Relaxed structures: Ca6HfS8

One point defect at a time was put into Ca6HfS8: S vacancy (6-fold site); Ca vacancy. The perfect cell has 30 atoms. Its lattice was held, and the atoms relaxed.

A neutral S vacancy (6-fold site) in Ca6HfS8 (Fm-3m), 30-atom cell, relaxed in r2SCAN (VASP):
{"group": "P-4m2", "cell": {"a": 7.997, "c": 11.31}, "sites": [["Ca", "2e", 0, 0, 0.2503], ["Ca", "2f", 0.5, 0.5, 0.2512], ["Ca", "4h", 0.2502, 0.2502, 0], ["Ca", "4i", 0.2509, 0.2509, 0.5], ["Hf", "2g", 0, 0.5, 0.2498], ["S", "1a", 0, 0, 0], ["S", "1b", 0.5, 0.5, 0], ["S", "1d", 0, 0, 0.5], ["S", "2g", 0, 0.5, 0.0222], ["S", "2g", 0, 0.5, 0.4776], ["S", "8l", 0.2282, 0.2728, 0.2506]]}

A neutral S vacancy (6-fold site) in Ca6HfS8 (Fm-3m), 30-atom cell, relaxed in PBEsol (VASP):
{"group": "P-4m2", "cell": {"a": 7.908, "c": 11.184}, "sites": [["Ca", "2e", 0, 0, 0.2501], ["Ca", "2f", 0.5, 0.5, 0.2506], ["Ca", "4h", 0.2501, 0.2501, 0], ["Ca", "4i", 0.2506, 0.2506, 0.5], ["Hf", "2g", 0, 0.5, 0.2494], ["S", "1a", 0, 0, 0], ["S", "1b", 0.5, 0.5, 0], ["S", "1d", 0, 0, 0.5], ["S", "2g", 0, 0.5, 0.0208], ["S", "2g", 0, 0.5, 0.4786], ["S", "8l", 0.2294, 0.2717, 0.2507]]}

A neutral Ca vacancy in Ca6HfS8 (Fm-3m), 30-atom cell, spin-polarized, relaxed in r2SCAN (VASP):
{"group": "C2/m", "cell": {"a": 11.31, "b": 11.31, "c": 11.31, "beta": 90.0}, "sites": [["Ca", "2a", 0, 0, 0], ["Ca", "2b", 0, 0.5, 0], ["Ca", "2d", 0, 0.5, 0.5], ["Ca", "4e", 0.25, 0.25, 0], ["Ca", "4f", 0.25, 0.25, 0.5], ["Ca", "8j", 0.0004, 0.2466, 0.254], ["Hf", "4i", 0.2493, 0.5, 0.7507], ["S", "4g", 0, 0.2497, 0], ["S", "4h", 0, 0.2563, 0.5], ["S", "4i", 0.0202, 0.5, 0.7513], ["S", "4i", 0.0277, 0, 0.246], ["S", "4i", 0.2478, 0.5, 0.5283], ["S", "4i", 0.2495, 0.5, 0.9808], ["S", "8j", 0.2488, 0.2718, 0.751]]}

A neutral Ca vacancy in Ca6HfS8 (Fm-3m), 30-atom cell, spin-polarized, relaxed in PBEsol (VASP):
{"group": "C2/m", "cell": {"a": 11.184, "b": 11.184, "c": 11.184, "beta": 90.0}, "sites": [["Ca", "2a", 0, 0, 0], ["Ca", "2b", 0, 0.5, 0], ["Ca", "2d", 0, 0.5, 0.5], ["Ca", "4e", 0.25, 0.25, 0], ["Ca", "4f", 0.25, 0.25, 0.5], ["Ca", "8j", 0.0002, 0.2463, 0.2538], ["Hf", "4i", 0.2499, 0, 0.2494], ["S", "4g", 0, 0.25, 0], ["S", "4h", 0, 0.2554, 0.5], ["S", "4i", 0.0195, 0.5, 0.7513], ["S", "4i", 0.0261, 0, 0.246], ["S", "4i", 0.2474, 0.5, 0.5271], ["S", "4i", 0.2493, 0.5, 0.9819], ["S", "8j", 0.2489, 0.2707, 0.7509]]}
